Relaxed structures from a DFT study of these cases:
- the reaction La* + F* + H2(g) → LaH* + HF(g) at a top La atom (originally bonded to 9 F) on LaF3(0001)
- the reaction LaH* + 2 F* → La vacancy + LaHF2(g) at a top La atom (originally bonded to 9 F) on LaF3(0001)
- the reaction La* + 3 F* → La vacancy + LaF3(g) at a top La atom (originally bonded to 9 F) on LaF3(0001)
- the reaction La* + 3 F* + H2(g) → La vacancy + LaHF2(g) + HF(g) at a top La atom (originally bonded to 9 F) on LaF3(0001)
- the etch reaction LaF3(s) + H2(g) → LaHF2(g) + HF(g) of bulk LaF3 (P-3c1)
- the reaction La* + F* + SiH4(g) → LaH* + SiH3F(g) at a top La atom (originally bonded to 9 F) on LaF3(0001)
- the reaction La* + 3 F* + SiH4(g) → La vacancy + LaHF2(g) + SiH3F(g) at a top La atom (originally bonded to 9 F) on LaF3(0001)
- a top La atom (originally bonded to 9 F) carrying 1 H (the surface has 1 F fewer) on LaF3(0001)

They can include metastable forms and reference structures, such as a clean host or a free molecule. Learned potentials proposed many of the starting structures, and made any amorphous part.

A slab (80 F, 1 H and 27 La atoms), relaxed in r2SCAN+rVV10 with the first 24 atoms held:
108
Lattice="12.3864 0 0 6.1932 10.727 0 0 0 30" pbc="T T F"
F 9.851 0.834 6.003
F 6.738 0.966 6.004
F 1.99 1.778 6.003
F 3.66 4.408 6.004
F 12.938 4.535 6
F 8.18 5.353 6.004
F 9.845 7.982 6
F 6.738 8.114 6.003
F 14.376 8.937 6
F 10.323 3.577 6.57
F 16.513 7.152 6.57
F 10.322 10.725 6.57
F 0 0 7.025
F 6.193 3.575 7.03
F 12.386 7.151 7.018
La 8.314 2.275 7.205
La 4.007 2.389 7.205
La 12.455 2.486 7.204
La 14.505 5.848 7.205
La 10.198 5.968 7.205
La 6.259 6.062 7.205
La 8.312 9.424 7.204
La 16.392 9.543 7.204
La 12.455 9.638 7.205
F 8.257 0 8.027
F 2.067 3.575 8.028
F 8.255 7.151 8.027
F 2.281 0.915 8.402
F 5.845 1.141 8.404
F 10.451 1.53 8.412
F 8.487 4.487 8.413
F 12.033 4.713 8.41
F 4.257 5.105 8.409
F 14.673 8.064 8.405
F 5.837 8.287 8.407
F 10.454 8.665 8.4
F 8.078 2.18 9.606
F 12.653 2.331 9.606
F 4.046 2.646 9.613
F 14.266 5.756 9.605
F 6.463 5.901 9.605
F 10.235 6.216 9.606
F 8.073 9.331 9.612
F 12.654 9.476 9.613
F 16.429 9.797 9.604
F 4.129 7.152 10.34
F 10.322 10.726 10.287
F 10.322 3.576 10.369
La 2.11 1.194 10.831
La 6.171 1.151 10.832
La 10.295 1.223 10.843
La 12.373 4.729 10.843
La 4.103 4.807 10.837
La 8.297 4.775 10.844
La 6.172 8.301 10.837
La 14.498 8.347 10.836
La 10.297 8.381 10.831
F 6.184 3.573 11.023
F 12.388 7.161 11.022
F 6.199 10.72 11.02
F 2.072 3.571 11.263
F 8.258 7.16 11.264
F 14.442 10.723 11.264
F 4.167 2.002 12.067
F 12.124 2.48 12.061
F 8.472 2.564 12.061
F 10.369 5.683 12.061
F 5.918 6.068 12.054
F 14.682 6.144 12.054
F 16.559 9.244 12.054
F 12.037 9.692 12.068
F 8.567 9.759 12.067
F 4.085 4.449 13.244
F 6.492 8.464 13.244
F 14.197 8.541 13.244
F 10.27 0.898 13.258
F 6.44 1.29 13.279
F 1.856 1.357 13.278
F 12.667 4.87 13.258
F 8.029 4.961 13.26
F 10.282 8.08 13.278
F 10.322 3.575 13.66
F 4.128 7.152 13.653
H 4.129 0 13.817
La 4.119 2.232 14.465
La 8.366 2.43 14.467
La 12.292 2.454 14.466
La 10.308 5.842 14.466
La 6.099 6.033 14.463
La 14.56 6.005 14.463
La 16.499 9.418 14.463
La 8.394 9.603 14.465
La 12.259 9.62 14.466
F 12.384 0.005 14.844
F 6.199 3.576 14.846
F 12.383 7.147 14.845
F 8.255 0.004 14.947
F 2.062 3.572 14.945
F 8.261 7.151 14.947
F 2.594 0.87 15.691
F 5.648 0.894 15.691
F 10.34 1.801 15.675
F 8.779 4.446 15.676
F 11.849 4.477 15.675
F 4.146 5.384 15.667
F 14.973 8.02 15.666
F 5.65 8.052 15.666
F 10.336 8.965 15.691

A slab (80 F, 1 H and 27 La atoms), relaxed in r2SCAN+rVV10 with the first 24 atoms held:
108
Lattice="12.3864 0 0 6.1932 10.727 0 0 0 30" pbc="T T F"
F 9.851 0.834 6.003
F 6.738 0.966 6.004
F 1.99 1.778 6.003
F 3.66 4.408 6.004
F 12.938 4.535 6
F 8.18 5.353 6.004
F 9.845 7.982 6
F 6.738 8.114 6.003
F 14.376 8.937 6
F 10.323 3.577 6.57
F 16.513 7.152 6.57
F 10.322 10.725 6.57
F 0 0 7.025
F 6.193 3.575 7.03
F 12.386 7.151 7.018
La 8.314 2.275 7.205
La 4.007 2.389 7.205
La 12.455 2.486 7.204
La 14.505 5.848 7.205
La 10.198 5.968 7.205
La 6.259 6.062 7.205
La 8.312 9.424 7.204
La 16.392 9.543 7.204
La 12.455 9.638 7.205
F 8.257 0.001 8.012
F 2.065 3.575 8.011
F 8.257 7.15 8.012
F 2.272 0.9 8.413
F 5.835 1.153 8.414
F 10.47 1.522 8.413
F 8.474 4.476 8.416
F 12.03 4.732 8.412
F 4.274 5.099 8.413
F 14.658 8.054 8.411
F 5.835 8.306 8.41
F 10.47 8.668 8.409
F 8.112 2.14 9.607
F 12.67 2.381 9.608
F 3.99 2.635 9.604
F 14.3 5.719 9.607
F 6.478 5.953 9.605
F 10.19 6.209 9.609
F 8.112 9.289 9.605
F 12.668 9.525 9.611
F 16.378 9.785 9.606
F 4.126 0.002 10.369
F 10.324 3.575 10.382
F 4.13 7.151 10.372
La 6.189 1.146 10.84
La 2.105 1.214 10.839
La 10.286 1.218 10.84
La 12.382 4.723 10.841
La 4.092 4.795 10.837
La 8.3 4.787 10.841
La 6.19 8.296 10.834
La 10.286 8.372 10.837
La 14.496 8.362 10.839
F 6.193 3.576 10.889
F 12.387 7.154 10.905
F 6.194 10.725 10.885
F 8.256 -0.001 11.282
F 2.066 3.577 11.287
F 8.26 7.152 11.282
F 4.237 2.111 12.06
F 12.111 2.414 12.071
F 8.432 2.612 12.066
F 10.429 5.688 12.067
F 5.911 5.998 12.061
F 14.633 6.189 12.065
F 16.623 9.266 12.063
F 12.082 9.592 12.074
F 8.44 9.766 12.062
F 10.141 0.892 13.256
F 6.519 1.205 13.271
F 1.908 1.482 13.273
F 3.978 4.482 13.261
F 12.725 4.777 13.264
F 8.088 5.051 13.268
F 10.162 8.051 13.265
F 6.533 8.337 13.252
F 14.269 8.636 13.263
F 4.106 0.009 13.701
F 10.333 3.568 13.671
F 16.513 7.159 13.666
La 4.091 2.278 14.463
La 8.386 2.402 14.471
La 12.329 2.476 14.479
La 10.283 5.84 14.472
La 14.572 5.985 14.47
La 6.114 6.058 14.466
La 16.463 9.428 14.47
La 8.371 9.54 14.461
La 12.299 9.635 14.478
F 6.203 3.583 14.721
F 12.385 7.156 14.714
F 6.196 10.72 14.67
F 8.249 0.002 15.071
F 2.078 3.586 15.058
F 8.257 7.141 15.068
H 2.522 0.861 15.657
F 5.637 0.947 15.686
F 10.393 1.765 15.668
F 8.767 4.408 15.683
F 11.853 4.521 15.678
F 4.189 5.376 15.676
F 14.937 7.998 15.678
F 5.655 8.11 15.666
F 10.37 8.938 15.681

A slab (80 F, 1 H and 27 La atoms), relaxed in r2SCAN+rVV10 with the first 24 atoms held:
108
Lattice="12.3864 0 0 6.1932 10.727 0 0 0 30" pbc="T T F"
F 9.851 0.834 6.003
F 6.738 0.966 6.004
F 1.99 1.778 6.003
F 3.66 4.408 6.004
F 12.938 4.535 6
F 8.18 5.353 6.004
F 9.845 7.982 6
F 6.738 8.114 6.003
F 14.376 8.937 6
F 10.323 3.577 6.57
F 16.513 7.152 6.57
F 10.322 10.725 6.57
F 0 0 7.025
F 6.193 3.575 7.03
F 12.386 7.151 7.018
La 8.314 2.275 7.205
La 4.007 2.389 7.205
La 12.455 2.486 7.204
La 14.505 5.848 7.205
La 10.198 5.968 7.205
La 6.259 6.062 7.205
La 8.312 9.424 7.204
La 16.392 9.543 7.204
La 12.455 9.638 7.205
F 14.444 3.568 8.002
F 8.258 7.16 8.003
F 14.458 10.726 8.005
F 2.27 0.893 8.412
F 5.841 1.177 8.405
F 10.477 1.52 8.415
F 8.448 4.473 8.403
F 12.024 4.732 8.419
F 4.292 5.078 8.419
F 14.659 8.048 8.421
F 5.832 8.316 8.412
F 10.472 8.678 8.423
F 8.159 2.121 9.605
F 12.654 2.363 9.622
F 3.938 2.596 9.612
F 14.344 5.666 9.597
F 6.484 6.02 9.606
F 10.129 6.193 9.595
F 8.105 9.32 9.621
F 12.682 9.592 9.596
F 16.401 9.775 9.621
F 4.155 0.005 10.444
F 10.312 3.602 10.418
F 4.114 7.127 10.425
F 6.195 3.582 10.659
F 12.395 7.151 10.653
La 2.109 1.197 10.838
La 6.218 1.168 10.816
La 10.287 1.236 10.843
La 12.394 4.734 10.835
La 8.274 4.811 10.816
La 6.171 8.293 10.839
La 10.291 8.351 10.842
La 14.479 8.371 10.837
F 12.382 0.001 10.944
La 4.071 4.753 10.862
F 14.482 10.722 11.244
F 14.419 3.546 11.276
F 8.248 7.19 11.251
F 14.514 6.196 12.049
F 4.322 2.237 12.084
F 12.049 2.442 12.092
F 8.356 2.665 12.079
F 10.536 5.817 12.052
F 5.906 5.894 12.084
F 16.629 9.224 12.091
F 12.154 9.428 12.053
F 8.464 9.791 12.089
F 6.722 0.953 13.153
H 3.607 4.433 13.184
F 8.214 5.356 13.161
F 10.135 0.888 13.295
F 1.881 1.499 13.284
F 12.663 4.749 13.305
F 10.161 8.123 13.312
F 6.549 8.336 13.294
F 14.334 8.596 13.305
F 4.209 0.118 13.689
F 10.197 3.601 13.709
F 4.181 7.022 13.696
F 6.189 3.593 14.034
La 10.259 5.88 14.445
La 14.574 5.923 14.433
La 12.345 9.651 14.441
La 8.265 2.299 14.495
La 4.042 2.451 14.481
La 12.206 2.485 14.478
La 6.278 6.022 14.489
La 16.508 9.326 14.479
La 8.438 9.652 14.475
F 12.383 7.161 14.674
F 12.38 -0.001 14.768
F 14.324 3.59 15.134
F 8.339 7.261 15.148
F 14.499 10.614 15.145
F 5.948 1.309 15.524
F 8.294 4.504 15.535
F 4.315 4.915 15.49
F 2.631 0.903 15.706
F 10.295 1.85 15.719
F 11.68 4.513 15.717
F 15.042 7.849 15.713
F 5.633 7.99 15.72
F 10.456 9.113 15.717

A slab (80 F, 1 H and 27 La atoms), relaxed in r2SCAN+rVV10 with the first 24 atoms held:
108
Lattice="12.3864 0 0 6.1932 10.727 0 0 0 30" pbc="T T F"
F 9.851 0.834 6.003
F 6.738 0.966 6.004
F 1.99 1.778 6.003
F 3.66 4.408 6.004
F 12.938 4.535 6
F 8.18 5.353 6.004
F 9.845 7.982 6
F 6.738 8.114 6.003
F 14.376 8.937 6
F 10.323 3.577 6.57
F 16.513 7.152 6.57
F 10.322 10.725 6.57
F 0 0 7.025
F 6.193 3.575 7.03
F 12.386 7.151 7.018
La 8.314 2.275 7.205
La 4.007 2.389 7.205
La 12.455 2.486 7.204
La 14.505 5.848 7.205
La 10.198 5.968 7.205
La 6.259 6.062 7.205
La 8.312 9.424 7.204
La 16.392 9.543 7.204
La 12.455 9.638 7.205
F 8.258 0.002 8.004
F 2.066 3.575 8.005
F 8.256 7.15 8.005
F 2.266 0.893 8.413
F 5.833 1.163 8.415
F 10.478 1.517 8.414
F 8.463 4.471 8.416
F 12.03 4.744 8.411
F 4.285 5.093 8.414
F 14.649 8.048 8.412
F 5.835 8.316 8.415
F 10.479 8.663 8.412
F 8.135 2.124 9.609
F 12.672 2.409 9.606
F 3.966 2.619 9.607
F 14.328 5.701 9.607
F 6.481 5.985 9.611
F 10.156 6.196 9.612
F 8.137 9.271 9.611
F 12.672 9.559 9.61
F 16.348 9.77 9.608
F 4.126 0 10.407
F 10.323 3.576 10.407
F 4.13 7.151 10.406
La 6.197 1.147 10.838
La 2.099 1.218 10.834
La 10.281 1.211 10.837
F 6.195 3.576 10.783
La 12.39 4.723 10.834
La 4.088 4.786 10.834
La 8.295 4.793 10.839
F 12.385 7.152 10.784
La 6.198 8.298 10.839
La 10.28 8.362 10.838
La 14.488 8.369 10.837
F 6.192 10.725 10.778
F 8.257 0 11.276
F 2.065 3.576 11.264
F 8.257 7.151 11.287
F 4.296 2.144 12.074
F 12.096 2.359 12.072
F 8.394 2.646 12.076
F 10.489 5.718 12.08
F 5.9 5.935 12.08
F 14.576 6.224 12.073
F 16.675 9.285 12.074
F 12.088 9.523 12.076
F 8.38 9.802 12.08
F 10.065 0.886 13.261
F 6.586 1.122 13.261
F 1.936 1.584 13.255
F 3.853 4.461 13.256
F 12.79 4.682 13.254
F 8.127 5.13 13.266
F 10.07 8.049 13.265
F 6.572 8.274 13.266
F 14.314 8.72 13.26
F 4.118 0.01 13.684
F 10.335 3.58 13.683
F 4.124 7.137 13.684
La 4.056 2.298 14.476
La 8.392 2.38 14.476
La 12.348 2.49 14.476
La 10.261 5.856 14.478
La 14.56 5.939 14.476
La 6.132 6.063 14.479
La 16.444 9.42 14.476
La 8.376 9.535 14.478
La 12.322 9.654 14.476
F 6.202 3.577 14.587
F 12.379 7.159 14.585
F 6.189 10.718 14.588
H 2.064 3.575 15.09
F 8.256 7.151 15.143
F 8.257 0 15.153
F 2.478 0.862 15.659
F 5.64 0.989 15.672
F 10.422 1.774 15.671
F 8.728 4.403 15.678
F 11.896 4.575 15.658
F 4.206 5.29 15.66
F 14.901 7.965 15.67
F 5.64 8.118 15.677
F 10.403 8.931 15.676

A molecule (2 F, 1 H and 1 La atoms), relaxed in r2SCAN+rVV10:
4
pbc="F F F"
La -0.391 0.132 0.251
H -0.795 -1.581 -0.944
F 0.099 1.755 -0.965
F 1.087 -0.306 1.658
